Relaxed crystal structures

Pb2LuTaO6 (Fm-3m), relaxed in r2SCAN:
{"group": "Fm-3m", "cell": {"a": 8.292}, "sites": [["Lu", "4a", 0, 0, 0], ["Pb", "8c", 0.25, 0.25, 0.25], ["Ta", "4b", 0.5, 0.5, 0.5], ["O", "24e", 0.2613, 0, 0]]}

Pb2LuSbO6 (Fm-3m), relaxed in r2SCAN:
{"group": "Fm-3m", "cell": {"a": 8.261}, "sites": [["Lu", "4a", 0, 0, 0], ["Pb", "8c", 0.25, 0.25, 0.25], ["Sb", "4b", 0.5, 0.5, 0.5], ["O", "24e", 0.2615, 0, 0]]}

Pb2CdWO6 (Fm-3m), relaxed in r2SCAN:
{"group": "Fm-3m", "cell": {"a": 8.257}, "sites": [["Cd", "4a", 0, 0, 0], ["Pb", "8c", 0.25, 0.25, 0.25], ["W", "4b", 0.5, 0.5, 0.5], ["O", "24e", 0.2686, 0, 0]]}

Pb2GaSbO6 (Fm-3m), relaxed in r2SCAN:
{"group": "Fm-3m", "cell": {"a": 7.926}, "sites": [["Ga", "4a", 0, 0, 0], ["Pb", "8c", 0.25, 0.25, 0.25], ["Sb", "4b", 0.5, 0.5, 0.5], ["O", "24e", 0.2502, 0, 0]]}

Pb2AlSbO6 (Fm-3m), relaxed in r2SCAN:
{"group": "Fm-3m", "cell": {"a": 7.834}, "sites": [["Al", "4a", 0, 0, 0], ["Pb", "8c", 0.25, 0.25, 0.25], ["Sb", "4b", 0.5, 0.5, 0.5], ["O", "24e", 0.2466, 0, 0]]}

Pb2GaTaO6 (Fm-3m), relaxed in r2SCAN:
{"group": "Fm-3m", "cell": {"a": 7.941}, "sites": [["Ga", "4a", 0, 0, 0], ["Pb", "8c", 0.25, 0.25, 0.25], ["Ta", "4b", 0.5, 0.5, 0.5], ["O", "24e", 0.25, 0, 0]]}

Yb2AlTaO6 (Fm-3m), relaxed in r2SCAN:
{"group": "Fm-3m", "cell": {"a": 7.678}, "sites": [["Al", "4a", 0, 0, 0], ["Yb", "8c", 0.25, 0.25, 0.25], ["Ta", "4b", 0.5, 0.5, 0.5], ["O", "24e", 0.2435, 0, 0]]}

Pb2ZnTeO6 (Fm-3m), relaxed in r2SCAN:
{"group": "Fm-3m", "cell": {"a": 8.004}, "sites": [["Zn", "4a", 0, 0, 0], ["Pb", "8c", 0.25, 0.25, 0.25], ["Te", "4b", 0.5, 0.5, 0.5], ["O", "24e", 0.2595, 0, 0]]}

Pb2HfGeO6 (Fm-3m), relaxed in r2SCAN:
{"group": "Fm-3m", "cell": {"a": 7.945}, "sites": [["Ge", "4a", 0, 0, 0], ["Pb", "8c", 0.25, 0.25, 0.25], ["Hf", "4b", 0.5, 0.5, 0.5], ["O", "24e", 0.2393, 0, 0]]}
